Relaxed structures from a DFT study of a vacancy of Sn in free-standing monolayer SnSe (puckered)

They can include metastable forms and reference structures, such as a clean host or a free molecule. Learned potentials proposed many of the starting structures, and made any amorphous part.

A slab (Se50Sn49, charge -1, net moment 1 μB), relaxed in HSE06:
99
Lattice="20.9809 0 0 0 22.5508 0 0 0 19" pbc="T T F"
Se 1.736 2.375 7.666
Sn 4.263 0.055 7.945
Sn 20.896 4.442 7.995
Sn 0.093 0.135 8.084
Sn 4.227 18.049 8.148
Sn 16.732 22.478 8.139
Sn 12.571 0.031 8.199
Sn 8.407 0.088 8.204
Sn 16.765 4.537 8.17
Sn 12.589 4.591 8.228
Sn 8.412 4.703 8.244
Sn 0.077 8.958 8.208
Sn 16.83 9.07 8.247
Sn 4.192 13.531 8.232
Sn 8.385 13.499 8.246
Sn 0.019 13.564 8.215
Sn 16.817 13.62 8.236
Sn 12.57 17.997 8.206
Sn 0.048 18.146 8.179
Sn 8.385 18.056 8.227
Sn 16.852 18.188 8.234
Se 2.203 20.803 8.244
Se 18.798 2.611 8.295
Sn 4.174 8.952 8.255
Sn 8.339 9.053 8.292
Sn 12.613 9.115 8.268
Sn 12.618 13.626 8.283
Se 18.737 20.558 8.297
Se 10.487 2.735 8.409
Se 14.657 2.694 8.364
Se 14.705 7.213 8.42
Se 18.891 7.178 8.396
Se 10.472 11.649 8.433
Se 2.096 11.681 8.422
Se 18.893 11.711 8.4
Se 14.73 11.757 8.442
Se 14.606 16.119 8.371
Se 2.114 16.218 8.368
Se 6.304 16.176 8.393
Se 10.421 16.164 8.447
Se 18.958 16.297 8.399
Se 10.465 20.726 8.379
Se 14.601 20.652 8.382
Se 6.303 20.759 8.368
Se 6.413 2.76 8.453
Se 2.132 7.074 8.478
Se 6.267 7.125 8.507
Se 10.521 7.251 8.465
Se 6.263 11.652 8.455
Sn 3.802 3.382 9.175
Se 4.048 1.007 10.497
Se 20.882 0.25 10.734
Se 0.048 4.752 10.691
Se 16.741 0.374 10.796
Se 16.806 4.89 10.836
Se 4.214 18.475 10.794
Se 0.132 18.635 10.828
Se 8.463 0.385 10.878
Se 12.589 0.429 10.858
Se 8.432 4.983 10.921
Se 12.615 4.953 10.898
Se 4.158 9.396 10.914
Se 8.373 9.43 10.95
Se 16.815 9.449 10.905
Se 20.976 9.429 10.862
Se 12.644 9.489 10.929
Se 8.351 13.91 10.907
Se 12.547 13.915 10.94
Se 0.016 13.985 10.869
Se 4.178 13.963 10.888
Se 16.851 14.044 10.893
Se 12.535 18.412 10.867
Se 16.689 18.353 10.887
Se 8.338 18.517 10.89
Sn 2.183 20.476 10.923
Sn 18.922 2.188 10.962
Sn 14.712 2.288 11.019
Sn 19.003 6.642 11.032
Sn 2.11 15.857 11.035
Sn 14.756 15.957 11.036
Sn 10.497 20.345 11.039
Sn 6.281 20.352 11.017
Sn 19.05 20.591 10.967
Sn 6.462 2.293 11.124
Sn 10.546 2.324 11.058
Sn 2.017 6.697 11.136
Sn 10.531 6.845 11.121
Sn 14.753 6.804 11.07
Sn 2.082 11.278 11.084
Sn 6.266 11.265 11.119
Sn 14.739 11.345 11.101
Sn 18.915 11.316 11.056
Sn 10.515 11.359 11.09
Sn 6.281 15.812 11.06
Sn 10.487 15.752 11.111
Sn 18.923 15.896 11.059
Sn 14.684 20.243 11.052
Sn 6.282 6.818 11.165
Se 4.178 4.95 11.334

A slab (Se50Sn49, charge -1, net moment 1 μB), relaxed in HSE06:
99
Lattice="20.9809 0 0 0 22.5508 0 0 0 19" pbc="T T F"
Se 2.098 2.562 8.05
Sn 8.384 13.568 8.025
Sn 12.589 13.595 8.014
Sn 16.795 13.567 8.026
Sn 12.59 18.037 7.999
Sn 8.378 0.027 8.128
Sn 12.589 0.047 8.107
Sn 16.802 0.027 8.128
Sn 12.589 4.571 8.133
Sn 0.019 9.01 8.105
Sn 4.178 9.01 8.105
Sn 8.352 9.046 8.097
Sn 12.589 9.043 8.073
Sn 16.826 9.046 8.098
Sn 0.01 13.596 8.068
Sn 4.188 13.596 8.068
Se 10.493 16.168 8.114
Se 14.687 16.169 8.114
Sn 8.37 18.13 8.069
Sn 16.809 18.131 8.07
Sn 0.005 18.159 8.123
Sn 4.193 18.159 8.123
Sn 0.102 4.409 8.156
Sn 4.094 4.408 8.156
Sn 8.339 4.525 8.162
Sn 16.84 4.525 8.163
Se 2.099 11.713 8.235
Se 6.271 11.697 8.214
Se 10.47 11.681 8.172
Se 14.709 11.681 8.172
Se 18.908 11.697 8.214
Se 6.272 16.24 8.205
Se 18.907 16.24 8.205
Se 2.099 16.254 8.246
Se 10.506 20.711 8.22
Se 14.673 20.71 8.219
Sn 0.066 0.149 8.306
Sn 4.134 0.146 8.304
Se 6.26 2.602 8.31
Se 18.918 2.602 8.311
Se 10.48 2.695 8.283
Se 14.698 2.695 8.284
Se 2.099 7.127 8.295
Se 6.27 7.157 8.288
Se 10.472 7.17 8.251
Se 14.707 7.17 8.252
Se 18.908 7.157 8.289
Se 2.099 20.74 8.308
Se 6.31 20.711 8.25
Se 18.87 20.712 8.25
Se 8.391 9.463 10.747
Se 12.589 9.459 10.722
Se 16.788 9.463 10.748
Se 12.59 13.937 10.664
Se 4.2 13.98 10.732
Se 8.388 13.962 10.687
Se 16.791 13.961 10.688
Se 20.978 13.98 10.732
Se 8.454 18.383 10.716
Se 12.589 18.388 10.675
Se 16.725 18.384 10.717
Se 8.435 0.39 10.795
Se 12.59 0.429 10.765
Se 16.743 0.39 10.796
Se 0.025 4.851 10.822
Se 4.172 4.851 10.822
Se 8.377 4.927 10.809
Se 16.801 4.927 10.81
Se 12.589 4.958 10.79
Se 0.007 9.458 10.759
Se 4.191 9.458 10.759
Sn 10.492 11.36 10.838
Sn 14.686 11.36 10.838
Sn 10.476 15.876 10.787
Sn 14.702 15.874 10.787
Se -0.001 18.489 10.79
Se 4.198 18.49 10.79
Se 4.312 0.224 10.948
Se 20.867 0.225 10.95
Sn 10.495 2.297 10.949
Sn 14.684 2.297 10.949
Sn 10.459 6.821 10.922
Sn 14.72 6.821 10.923
Sn 2.099 11.335 10.895
Sn 6.286 11.335 10.878
Sn 18.893 11.335 10.879
Sn 2.099 15.867 10.899
Sn 6.308 15.872 10.861
Sn 18.87 15.872 10.862
Sn 10.478 20.259 10.878
Sn 14.701 20.26 10.878
Sn 6.194 20.511 10.944
Sn 18.983 20.51 10.944
Sn 6.241 2.187 11
Sn 18.938 2.187 11.001
Sn 2.099 6.7 10.976
Sn 6.207 6.742 10.961
Sn 18.972 6.743 10.961
Sn 2.098 20.383 10.976

A slab (Se50Sn49), relaxed in HSE06:
99
Lattice="20.9809 0 0 0 22.5508 0 0 0 19" pbc="T T F"
Se 18.818 20.77 7.792
Sn 16.662 0.153 8.033
Sn 0.069 17.957 8.04
Sn 12.502 0.053 8.188
Sn 16.805 4.571 8.248
Sn 16.814 18.13 8.202
Sn 4.211 0.081 8.341
Sn 0.117 4.402 8.264
Sn 8.309 4.523 8.329
Sn 12.522 4.592 8.255
Sn 0.027 8.983 8.298
Sn 4.193 9 8.332
Sn 12.576 9.027 8.329
Sn 16.815 9.02 8.298
Sn 0.015 13.49 8.255
Sn 4.219 13.547 8.318
Sn 16.78 13.479 8.253
Sn 8.419 13.593 8.347
Sn 12.607 13.582 8.346
Sn 4.241 18.119 8.28
Sn 8.411 18.08 8.294
Sn 12.619 18.062 8.272
Se 14.651 20.762 8.341
Sn 8.375 22.531 8.262
Sn 0.163 0.249 8.365
Se 18.89 2.627 8.394
Se 10.456 2.68 8.449
Se 14.644 2.724 8.368
Sn 4.061 4.346 8.361
Sn 8.338 9.031 8.354
Se 2.124 16.167 8.418
Se 18.879 16.216 8.378
Se 6.341 20.627 8.434
Se 10.491 20.673 8.441
Se 2.084 20.775 8.422
Se 2.03 2.465 8.543
Se 6.255 2.601 8.523
Se 2.128 7.139 8.526
Se 6.286 7.138 8.543
Se 14.687 7.14 8.48
Se 18.892 7.142 8.487
Se 10.447 7.165 8.515
Se 14.685 11.635 8.494
Se 18.895 11.635 8.474
Se 2.117 11.661 8.498
Se 6.321 11.71 8.548
Se 10.52 11.716 8.538
Se 6.275 16.207 8.48
Se 10.568 16.164 8.472
Se 14.784 16.256 8.546
Sn 19.1 20.286 10.246
Se 16.704 0.426 10.716
Se 20.945 18.53 10.715
Se 8.405 0.375 10.933
Se 12.577 0.404 10.857
Se 0.008 4.844 10.933
Se 16.81 4.84 10.925
Se 12.574 4.906 10.931
Se 16.823 13.907 10.911
Se 20.971 13.942 10.911
Se 8.464 18.36 10.94
Se 4.158 18.502 10.938
Se 12.668 18.51 10.924
Se 17.054 18.867 10.899
Se 4.288 0.171 11.009
Sn 14.632 2.319 11.026
Sn 18.741 2.257 11.045
Se 4.172 4.826 11.013
Se 8.372 4.857 10.998
Se 0.008 9.389 10.963
Se 4.212 9.427 10.998
Se 8.401 9.439 11.016
Se 12.591 9.4 10.992
Se 16.787 9.397 10.96
Se 4.173 13.981 10.982
Se 8.407 14.016 11.003
Se 12.662 13.97 11.007
Sn 14.598 20.575 11.019
Sn 10.428 2.296 11.105
Sn 14.699 6.75 11.135
Sn 18.887 11.248 11.148
Sn 2.102 15.802 11.086
Sn 18.897 15.798 11.057
Sn 10.476 15.935 11.149
Sn 10.47 20.272 11.118
Sn 2.17 20.458 11.088
Sn 6.19 20.49 11.128
Se 20.364 22.357 11.076
Sn 6.219 2.16 11.189
Sn 2.08 6.673 11.196
Sn 6.203 6.69 11.208
Sn 18.968 6.712 11.15
Sn 10.444 6.758 11.175
Sn 2.099 11.261 11.165
Sn 6.298 11.294 11.207
Sn 10.502 11.289 11.196
Sn 14.703 11.28 11.16
Sn 14.72 15.764 11.187
Sn 6.315 15.884 11.152

A slab (Se50Sn49, charge +2), relaxed in rev-vdW-DF2:
99
Lattice="21.3365 0 0 0 21.9672 0 0 0 19" pbc="T T F"
Sn 8.514 0.086 8.143
Sn 12.801 0.113 8.117
Sn 17.088 0.087 8.142
Se 10.66 2.522 8.142
Se 14.943 2.522 8.141
Sn 8.491 4.491 8.129
Sn 12.801 4.499 8.139
Sn 17.113 4.491 8.128
Sn 0.003 8.846 8.142
Sn 4.264 8.846 8.142
Sn 8.507 8.867 8.134
Sn 12.802 8.877 8.073
Sn 17.096 8.868 8.133
Se 6.394 11.296 8.136
Se 10.665 11.288 8.106
Se 14.938 11.288 8.106
Se 19.21 11.296 8.136
Sn 0.009 13.285 8.119
Sn 4.259 13.285 8.119
Sn 8.541 13.269 8.078
Sn 12.802 13.304 8.115
Sn 17.063 13.269 8.077
Se 2.134 15.701 8.146
Se 10.681 15.677 8.068
Se 14.923 15.677 8.068
Sn 12.802 17.649 8.064
Sn 4.276 17.696 8.148
Sn 8.507 17.709 8.127
Sn 17.096 17.709 8.127
Sn 21.327 17.697 8.147
Se 6.409 20.077 8.129
Se 10.666 20.101 8.147
Se 14.938 20.102 8.147
Se 19.195 20.076 8.128
Sn 0.069 0.16 8.188
Sn 4.197 0.161 8.189
Se 6.369 2.487 8.202
Se 19.234 2.487 8.201
Sn 0.127 4.339 8.192
Sn 4.139 4.339 8.193
Se 2.134 6.87 8.181
Se 6.385 6.893 8.173
Se 10.654 6.887 8.153
Se 14.95 6.888 8.153
Se 19.219 6.893 8.172
Se 2.134 11.311 8.174
Se 6.393 15.705 8.161
Se 19.21 15.705 8.161
Se 2.134 20.088 8.182
Se 2.134 2.451 8.669
Se 12.802 0.337 10.834
Se 8.527 4.697 10.849
Se 17.077 4.697 10.848
Se 8.551 9.123 10.847
Se 12.802 9.099 10.795
Se 17.053 9.123 10.847
Sn 10.68 11.102 10.835
Sn 14.924 11.102 10.835
Se 0 13.512 10.842
Se 4.267 13.512 10.842
Se 8.552 13.5 10.802
Se 12.802 13.486 10.817
Se 17.052 13.5 10.802
Sn 10.644 15.518 10.802
Sn 14.96 15.518 10.801
Se 8.601 17.838 10.831
Se 17.003 17.84 10.831
Se 12.802 17.871 10.799
Se 4.347 0.179 10.88
Se 21.256 0.179 10.88
Se 8.542 0.313 10.869
Se 17.062 0.313 10.868
Sn 6.332 2.234 10.936
Sn 19.271 2.235 10.935
Sn 10.662 2.308 10.864
Sn 14.942 2.308 10.863
Se 4.285 4.724 10.882
Se 12.802 4.709 10.862
Se 21.319 4.723 10.881
Sn 2.134 6.616 10.919
Sn 6.341 6.645 10.907
Sn 19.263 6.645 10.907
Sn 10.643 6.691 10.878
Sn 14.961 6.691 10.878
Se 4.279 9.114 10.864
Se 21.325 9.114 10.864
Sn 2.134 11.08 10.896
Sn 6.407 11.087 10.861
Sn 19.197 11.087 10.861
Sn 2.133 15.507 10.868
Sn 6.408 15.499 10.888
Sn 19.195 15.499 10.887
Se 4.271 17.893 10.866
Se 21.332 17.893 10.866
Sn 10.656 19.838 10.873
Sn 14.948 19.839 10.873
Sn 2.133 19.917 10.918
Sn 6.299 20.006 10.877
Sn 19.303 20.006 10.875

A slab (Se50Sn49, charge +1, net moment 1 μB), relaxed in r2SCAN+rVV10:
99
Lattice="20.8404 0 0 0 22.4615 0 0 0 19" pbc="T T F"
Sn 12.503 17.96 8.016
Sn 8.327 0.019 8.064
Sn 12.502 0.041 8.064
Sn 16.675 0.02 8.064
Sn 0.044 0.098 8.143
Sn 4.119 0.097 8.145
Sn 8.272 4.521 8.128
Sn 12.501 4.548 8.104
Sn 16.73 4.522 8.125
Sn 8.31 9.014 8.143
Sn 12.502 9.009 8.106
Sn 16.693 9.013 8.141
Sn 0.003 13.525 8.117
Sn 4.158 13.527 8.118
Sn 8.329 13.508 8.091
Sn 12.502 13.546 8.126
Sn 16.674 13.506 8.089
Sn 4.166 18.038 8.089
Sn 8.316 18.033 8.083
Sn 16.687 18.032 8.083
Sn 20.836 18.038 8.091
Se 10.403 2.659 8.224
Se 14.598 2.66 8.222
Sn 0.133 4.36 8.188
Sn 4.026 4.357 8.188
Sn 0.006 8.99 8.157
Sn 4.154 8.989 8.157
Se 10.414 11.617 8.246
Se 14.589 11.615 8.247
Se 6.241 16.121 8.236
Se 10.422 16.069 8.157
Se 14.582 16.069 8.154
Se 18.761 16.12 8.236
Se 2.08 20.611 8.205
Se 6.266 20.586 8.166
Se 10.431 20.602 8.21
Se 14.572 20.601 8.211
Se 18.737 20.587 8.158
Se 6.22 2.594 8.303
Se 18.782 2.594 8.303
Se 2.082 7.085 8.29
Se 6.233 7.115 8.294
Se 10.403 7.118 8.291
Se 14.598 7.116 8.29
Se 18.77 7.114 8.293
Se 2.081 11.629 8.294
Se 6.235 11.617 8.276
Se 18.767 11.614 8.277
Se 2.08 16.127 8.261
Se 2.078 2.535 8.69
Se 12.501 0.411 10.742
Se 8.385 18.304 10.742
Se 12.502 18.305 10.704
Se 16.619 18.303 10.742
Se 4.248 0.189 10.804
Se 20.753 0.189 10.801
Se 8.358 0.358 10.757
Se 16.644 0.36 10.758
Se 4.165 4.875 10.836
Se 8.315 4.861 10.802
Se 12.5 4.866 10.789
Se 16.687 4.861 10.8
Se 20.836 4.876 10.836
Se 4.166 9.383 10.827
Se 8.342 9.397 10.807
Se 12.501 9.389 10.771
Se 16.66 9.395 10.805
Se 20.837 9.382 10.828
Se 4.165 13.902 10.787
Se 8.328 13.891 10.759
Se 12.502 13.878 10.779
Se 16.674 13.889 10.757
Se 20.837 13.9 10.785
Sn 14.609 15.82 10.849
Se 4.171 18.397 10.761
Se 20.83 18.396 10.761
Sn 10.413 2.289 10.892
Sn 14.589 2.292 10.89
Sn 10.429 11.298 10.932
Sn 14.575 11.296 10.933
Sn 2.08 15.805 10.939
Sn 6.253 15.809 10.918
Sn 10.396 15.819 10.852
Sn 18.749 15.806 10.918
Sn 10.405 20.196 10.883
Sn 14.597 20.196 10.884
Sn 2.079 20.312 10.887
Sn 6.152 20.43 10.865
Sn 18.849 20.43 10.857
Sn 6.181 2.158 10.98
Sn 18.82 2.159 10.979
Sn 2.081 6.714 10.984
Sn 6.195 6.737 10.981
Sn 18.806 6.739 10.98
Sn 10.39 6.754 10.967
Sn 14.613 6.754 10.967
Sn 2.08 11.274 10.976
Sn 6.252 11.278 10.961
Sn 18.749 11.276 10.963

A slab (Se50Sn49, charge +1, net moment 1 μB), relaxed in rev-vdW-DF2:
99
Lattice="21.3365 0 0 0 21.9672 0 0 0 19" pbc="T T F"
Sn 0.048 0.142 8.121
Sn 8.507 0.081 8.099
Sn 12.799 0.105 8.082
Sn 17.081 0.085 8.105
Sn 4.183 0.161 8.123
Se 10.66 2.536 8.139
Se 14.942 2.536 8.132
Sn 8.484 4.49 8.131
Sn 12.795 4.504 8.14
Sn 17.112 4.493 8.131
Sn 12.796 8.878 8.121
Sn 0.001 13.269 8.133
Sn 4.257 13.272 8.139
Sn 8.533 13.258 8.102
Sn 12.795 13.289 8.141
Sn 17.061 13.252 8.104
Se 2.132 15.699 8.145
Se 10.679 15.674 8.096
Se 14.927 15.676 8.088
Sn 12.795 17.633 8.052
Sn 4.268 17.683 8.104
Sn 8.504 17.699 8.099
Sn 17.081 17.688 8.106
Sn 21.322 17.682 8.113
Se 2.129 20.093 8.143
Se 6.408 20.083 8.103
Se 10.671 20.105 8.12
Se 14.932 20.105 8.132
Se 19.193 20.086 8.105
Se 6.377 2.498 8.187
Se 19.222 2.499 8.187
Sn 0.137 4.33 8.179
Sn 4.128 4.335 8.198
Se 2.137 6.866 8.209
Se 6.385 6.895 8.209
Se 10.656 6.899 8.19
Se 14.942 6.899 8.189
Se 19.221 6.895 8.203
Sn 0.002 8.836 8.176
Sn 4.261 8.839 8.171
Sn 8.502 8.865 8.181
Sn 17.092 8.862 8.165
Se 2.135 11.308 8.204
Se 6.393 11.293 8.18
Se 10.66 11.288 8.158
Se 14.939 11.287 8.158
Se 19.212 11.292 8.178
Se 6.392 15.704 8.155
Se 19.207 15.702 8.161
Se 2.137 2.453 8.654
Se 4.339 0.189 10.821
Se 21.255 0.185 10.821
Se 8.542 0.31 10.829
Se 12.802 0.339 10.802
Se 17.064 0.312 10.833
Sn 14.939 2.3 10.844
Se 8.527 4.697 10.847
Se 17.075 4.697 10.847
Se 12.801 9.11 10.831
Se 8.534 13.515 10.815
Se 12.804 13.496 10.831
Se 17.066 13.51 10.817
Se 21.334 13.523 10.846
Sn 10.633 15.514 10.827
Sn 14.959 15.508 10.821
Se 17.009 17.85 10.807
Se -0.001 17.905 10.831
Se 4.259 17.905 10.822
Se 8.597 17.852 10.801
Se 12.803 17.879 10.781
Sn 10.652 19.835 10.834
Sn 14.943 19.835 10.849
Sn 6.291 20.01 10.837
Sn 19.3 20.012 10.839
Sn 6.326 2.218 10.909
Sn 19.274 2.227 10.91
Sn 10.656 2.3 10.852
Se 4.283 4.714 10.888
Se 12.802 4.709 10.862
Se 21.319 4.712 10.868
Sn 2.129 6.596 10.948
Sn 6.334 6.634 10.943
Sn 19.264 6.631 10.936
Sn 10.636 6.676 10.913
Sn 14.959 6.679 10.912
Se 4.268 9.116 10.883
Se 8.549 9.128 10.883
Se 17.056 9.125 10.869
Se 21.332 9.113 10.887
Sn 2.128 11.072 10.929
Sn 6.396 11.078 10.909
Sn 10.675 11.097 10.892
Sn 14.921 11.095 10.891
Sn 19.194 11.071 10.908
Se 4.269 13.524 10.851
Sn 2.126 15.508 10.865
Sn 6.399 15.504 10.878
Sn 19.194 15.499 10.885
Sn 2.13 19.917 10.866

A slab (Se50Sn49), relaxed in rev-vdW-DF2:
99
Lattice="21.3365 0 0 0 21.9672 0 0 0 19" pbc="T T F"
Se 2.055 2.612 7.737
Sn 4.315 21.9 7.962
Sn 17.092 0.083 8.125
Sn 0.06 0.152 8.108
Sn 21.323 4.558 8.105
Sn 0.054 8.833 8.149
Sn 4.278 17.602 8.123
Sn 12.822 17.643 8.145
Sn 21.332 17.666 8.139
Sn 8.568 0.113 8.188
Sn 12.819 0.127 8.165
Se 19.196 2.541 8.229
Sn 12.815 4.505 8.189
Sn 17.096 4.479 8.156
Sn 4.24 8.819 8.221
Sn 8.45 8.852 8.202
Sn 12.806 8.886 8.197
Sn 17.087 8.886 8.189
Sn 4.263 13.246 8.178
Sn 8.532 13.229 8.184
Sn 12.797 13.274 8.193
Sn 17.069 13.271 8.162
Sn 21.334 13.262 8.17
Sn 8.545 17.632 8.182
Sn 17.093 17.71 8.159
Se 2.166 20.096 8.175
Se 14.907 20.129 8.249
Se 19.196 20.108 8.207
Se 10.644 2.6 8.318
Se 14.927 2.553 8.273
Sn 8.528 4.634 8.275
Se 10.631 6.92 8.321
Se 14.927 6.95 8.288
Se 19.185 6.946 8.304
Se 2.119 11.321 8.292
Se 6.382 11.311 8.313
Se 10.654 11.295 8.31
Se 14.915 11.331 8.298
Se 19.174 11.342 8.278
Se 2.122 15.709 8.256
Se 6.414 15.689 8.273
Se 10.647 15.724 8.302
Se 14.898 15.709 8.257
Se 19.204 15.743 8.272
Se 6.425 20.093 8.255
Se 10.633 20.159 8.267
Se 6.289 2.667 8.439
Se 2.123 6.9 8.355
Se 6.359 6.894 8.368
Sn 3.849 2.996 9.475
Se 4.143 0.643 10.668
Se 0.005 0.276 10.788
Se 17.077 0.334 10.843
Se 0.016 4.68 10.818
Se 4.276 17.906 10.826
Se 0.058 17.984 10.849
Se 8.601 0.328 10.905
Se 12.814 0.355 10.881
Sn 19.309 2.228 10.939
Se 17.079 4.717 10.871
Se 12.815 4.753 10.911
Se 4.239 9.144 10.927
Se 8.491 9.104 10.921
Se 12.79 9.125 10.909
Se 17.056 9.147 10.899
Se 21.305 9.154 10.865
Se 4.247 13.531 10.888
Se 8.527 13.52 10.896
Se 12.787 13.524 10.899
Se 17.061 13.557 10.874
Se 21.318 13.55 10.88
Se 12.787 17.924 10.854
Se 17.05 17.904 10.85
Se 8.497 17.957 10.902
Sn 2.136 19.92 10.897
Sn 19.356 20.048 10.937
Sn 10.785 2.33 11.015
Sn 15 2.291 10.981
Se 8.521 4.758 10.99
Sn 19.271 6.608 11.014
Sn 10.731 6.722 11.035
Sn 15.007 6.684 10.997
Sn 2.116 11.08 11.008
Sn 6.381 11.065 11.031
Sn 10.666 11.085 11.011
Sn 14.95 11.075 11.011
Sn 19.203 11.089 10.986
Sn 10.686 15.431 11.015
Sn 2.136 15.484 10.975
Sn 6.391 15.462 10.991
Sn 14.98 15.542 10.973
Sn 19.193 15.494 10.984
Sn 6.406 19.836 10.961
Sn 14.995 19.848 10.963
Sn 10.722 19.862 10.981
Sn 2.015 6.693 11.057
Sn 6.393 6.714 11.053
Sn 6.683 2.282 11.166
Se 4.157 4.8 11.263

A slab (Se50Sn49, charge -1, net moment 1 μB), relaxed in rev-vdW-DF2:
99
Lattice="21.3365 0 0 0 21.9672 0 0 0 19" pbc="T T F"
Se 2.134 2.444 7.992
Sn 8.54 13.253 8.137
Sn 12.802 13.297 8.133
Sn 17.064 13.254 8.139
Sn 12.802 17.627 8.127
Sn 8.507 0.074 8.208
Sn 12.802 0.098 8.211
Sn 17.096 0.074 8.208
Sn 0.106 4.352 8.196
Sn 4.16 4.352 8.195
Sn 8.499 4.47 8.244
Sn 12.802 4.488 8.235
Sn 17.105 4.47 8.245
Sn 0.004 8.827 8.201
Sn 4.263 8.826 8.199
Sn 8.505 8.854 8.196
Sn 12.802 8.863 8.192
Sn 17.1 8.853 8.198
Se 2.133 11.324 8.243
Se 6.388 11.315 8.235
Se 10.654 11.306 8.212
Se 14.951 11.306 8.213
Se 19.216 11.315 8.236
Sn 0.004 13.27 8.163
Sn 4.262 13.27 8.162
Se 2.133 15.728 8.229
Se 6.384 15.728 8.21
Se 10.668 15.697 8.167
Se 14.936 15.698 8.168
Se 19.219 15.728 8.211
Sn 0 17.699 8.177
Sn 4.267 17.698 8.177
Sn 8.491 17.717 8.168
Sn 17.112 17.717 8.17
Se 2.133 20.108 8.242
Se 6.407 20.095 8.236
Se 10.677 20.112 8.227
Se 14.926 20.112 8.228
Se 19.197 20.094 8.238
Sn 0.095 0.194 8.271
Sn 4.172 0.195 8.27
Se 6.386 2.496 8.276
Se 10.657 2.54 8.287
Se 14.947 2.539 8.287
Se 19.217 2.496 8.277
Se 2.133 6.888 8.276
Se 6.385 6.902 8.287
Se 10.664 6.909 8.276
Se 14.941 6.909 8.277
Se 19.219 6.901 8.288
Se 8.527 13.521 10.85
Se 12.802 13.507 10.832
Se 12.802 17.883 10.847
Se 8.542 0.318 10.92
Se 12.802 0.344 10.915
Se 17.062 0.318 10.92
Se 0.028 4.646 10.908
Se 4.24 4.645 10.908
Se 8.526 4.72 10.942
Se 12.802 4.737 10.94
Se 17.078 4.72 10.943
Se 0.005 9.121 10.908
Se 4.263 9.121 10.907
Se 8.535 9.128 10.897
Se 12.802 9.131 10.892
Se 17.069 9.128 10.899
Sn 6.4 11.064 10.947
Sn 10.669 11.095 10.925
Sn 14.935 11.095 10.926
Sn 19.205 11.064 10.949
Se 4.273 13.53 10.875
Se 17.077 13.521 10.851
Se 21.332 13.53 10.876
Sn 2.134 15.495 10.935
Sn 6.407 15.499 10.916
Sn 10.649 15.508 10.882
Sn 14.956 15.509 10.883
Sn 19.196 15.5 10.917
Se 0.014 17.915 10.891
Se 4.254 17.915 10.89
Se 8.57 17.872 10.865
Se 17.033 17.871 10.867
Sn 10.641 19.824 10.938
Sn 14.962 19.824 10.939
Se 4.302 0.241 10.958
Se 21.301 0.24 10.959
Sn 6.306 2.213 11.005
Sn 19.298 2.213 11.007
Sn 10.656 2.28 11.004
Sn 14.947 2.279 11.004
Sn 2.134 6.55 10.999
Sn 6.299 6.588 11.007
Sn 19.304 6.588 11.008
Sn 10.636 6.675 10.996
Sn 14.967 6.675 10.997
Sn 2.134 11.064 10.951
Sn 2.134 19.911 10.959
Sn 6.278 20.014 10.969
Sn 19.328 20.015 10.971

A slab (Se50Sn49, charge -2), relaxed in rev-vdW-DF2:
99
Lattice="21.3365 0 0 0 21.9672 0 0 0 19" pbc="T T F"
Se 2.134 2.441 7.984
Sn 8.51 0.049 8.212
Sn 17.095 0.048 8.214
Sn 12.803 0.075 8.222
Sn 0.102 4.335 8.156
Sn 4.166 4.336 8.157
Sn 8.499 4.457 8.214
Sn 12.803 4.479 8.216
Sn 17.106 4.457 8.215
Sn 0.003 8.821 8.207
Sn 4.265 8.821 8.207
Sn 8.51 8.862 8.219
Sn 12.803 8.872 8.21
Sn 17.095 8.862 8.22
Sn 0.008 13.272 8.223
Sn 4.261 13.272 8.223
Sn 8.54 13.258 8.209
Sn 12.803 13.308 8.214
Sn 17.065 13.259 8.209
Sn 12.802 17.613 8.201
Sn 4.272 17.693 8.229
Sn 8.491 17.709 8.232
Sn 17.114 17.71 8.23
Sn 21.333 17.693 8.229
Sn 0.101 0.182 8.268
Sn 4.167 0.181 8.266
Se 6.406 2.493 8.282
Se 10.666 2.545 8.292
Se 14.94 2.545 8.293
Se 19.199 2.492 8.282
Se 2.135 6.891 8.274
Se 6.396 6.918 8.301
Se 10.669 6.929 8.292
Se 14.937 6.928 8.292
Se 19.209 6.918 8.302
Se 2.134 11.328 8.295
Se 6.386 11.323 8.29
Se 10.654 11.318 8.285
Se 14.952 11.319 8.285
Se 19.219 11.323 8.29
Se 2.134 15.731 8.296
Se 6.384 15.727 8.294
Se 10.667 15.69 8.267
Se 14.937 15.689 8.265
Se 19.223 15.727 8.293
Se 2.134 20.11 8.289
Se 6.418 20.084 8.286
Se 10.685 20.099 8.291
Se 14.92 20.098 8.291
Se 19.188 20.084 8.289
Se 8.549 0.323 10.922
Se 17.056 0.323 10.923
Se 12.802 0.353 10.922
Se 0.03 4.638 10.873
Se 4.24 4.639 10.874
Se 8.528 4.722 10.916
Se 12.803 4.741 10.924
Se 17.078 4.721 10.916
Se 0.009 9.111 10.914
Se 4.26 9.111 10.914
Se 8.533 9.128 10.92
Se 12.803 9.133 10.914
Se 17.072 9.128 10.921
Se 0.004 13.534 10.929
Se 4.264 13.534 10.929
Se 8.513 13.521 10.915
Se 12.802 13.511 10.907
Se 17.093 13.522 10.915
Se 0.017 17.932 10.934
Se 4.252 17.931 10.934
Se 8.562 17.88 10.923
Se 12.802 17.88 10.912
Se 17.04 17.875 10.921
Se 4.305 0.253 10.957
Se 21.299 0.251 10.959
Sn 6.317 2.211 11.002
Sn 19.289 2.211 11.003
Sn 10.659 2.279 11
Sn 14.946 2.278 11.001
Sn 2.135 6.536 10.987
Sn 6.299 6.576 11.008
Sn 19.307 6.574 11.009
Sn 10.637 6.669 11
Sn 14.969 6.669 10.999
Sn 2.134 11.042 10.999
Sn 6.397 11.045 10.998
Sn 19.209 11.045 10.998
Sn 10.672 11.084 10.993
Sn 14.934 11.084 10.994
Sn 2.134 15.487 11.004
Sn 6.403 15.487 11.001
Sn 10.643 15.493 10.982
Sn 14.964 15.495 10.98
Sn 19.202 15.487 11
Sn 10.64 19.811 11
Sn 14.965 19.809 11
Sn 2.135 19.914 11.007
Sn 6.273 20.015 11.013
Sn 19.333 20.017 11.016
